Relaxed structures from a DFT study of the aqueous cleavage of the B-O bond of B(OH)F-OSi(OH)3 (a cluster model of borosilicate glass) by HF2⁻; 3 further explicit waters

They can include metastable forms and fragments. Learned potentials proposed many of the starting structures.

The reactants' complex (1 B, 3 F, 11 H, 8 O and 1 Si atoms, charge -1, singlet), relaxed in B3LYP-D4 in a continuum of water:
24
pbc="F F F"
O 1.631 0.068 -2.915
Si 0.474 0.175 -1.768
O 1.274 0.619 -0.417
O -0.293 -1.249 -1.664
O -0.611 1.334 -2.177
B -1.381 2.39 -1.816
O -1.576 2.883 -0.581
F -2.037 3.021 -2.828
F -2.293 -1.336 -0.093
F -0.281 1.706 1.269
O -1.433 -0.413 1.917
O 2.529 -1.361 1.036
O 0.51 -1.961 2.748
H 1.415 -0.367 -3.753
H 0.731 1.074 0.298
H -1.102 -1.312 -1.07
H -1.081 2.424 0.162
H -0.98 0.472 1.679
H -1.845 -0.845 0.986
H -0.7 -1.03 2.245
H 3.313 -0.986 1.466
H 2.151 -0.624 0.499
H 1.28 -1.782 2.145
H 0.305 -2.901 2.632

The products' complex (1 B, 3 F, 11 H, 8 O and 1 Si atoms, charge -1, singlet), relaxed in B3LYP-D4 in a continuum of water:
24
pbc="F F F"
O -2.014 -0.317 1.187
Si -1.031 0.957 1.487
O 0.536 0.543 1.229
O -1.35 2.274 0.593
O -1.374 1.293 3.057
B 0.266 -2.24 -1.019
O 0.951 -0.993 -1.156
F 0.793 -3.039 0.055
F 0.369 -2.977 -2.213
F -1.137 -2.06 -0.728
O 0.106 0.646 -3.135
O 1.477 -1.677 2.38
O -0.046 2.901 -1.631
H -1.741 -0.946 0.488
H 0.893 -0.232 1.746
H -0.836 2.474 -0.24
H 0.869 -0.425 -0.364
H -1.053 2.131 3.422
H 0.433 -0.002 -2.457
H 0.793 0.667 -3.818
H 0.947 -1.987 3.131
H 1.24 -2.271 1.639
H 0.047 2.103 -2.216
H 0.862 3.177 -1.436

An intermediate (1 B, 3 F, 11 H, 8 O and 1 Si atoms, charge -1, singlet), relaxed in B3LYP-D4 in a continuum of water:
24
pbc="F F F"
O 2.007 1.086 0.811
Si 1.739 -0.438 0.291
O 0.631 -1.177 1.254
O 3.14 -1.264 0.526
O 1.301 -0.532 -1.256
B 0.323 -0.059 -2.197
O -1.038 -0.175 -1.642
F 0.582 1.304 -2.556
F 0.409 -0.83 -3.397
F 0.214 3.02 0.386
O -1.212 -2.476 -0.191
O -1.336 0.214 2.551
O -1.655 1.591 0.273
H 1.352 1.803 0.634
H -0.035 -1.756 0.79
H 3.938 -0.94 0.083
H -2.065 -2.537 0.266
H -1.707 -0.042 -2.331
H -1.451 0.92 -0.44
H -1.289 -1.688 -0.785
H -1.001 0.785 3.26
H -0.546 -0.274 2.214
H -0.677 2.377 0.319
H -1.625 1.089 1.137
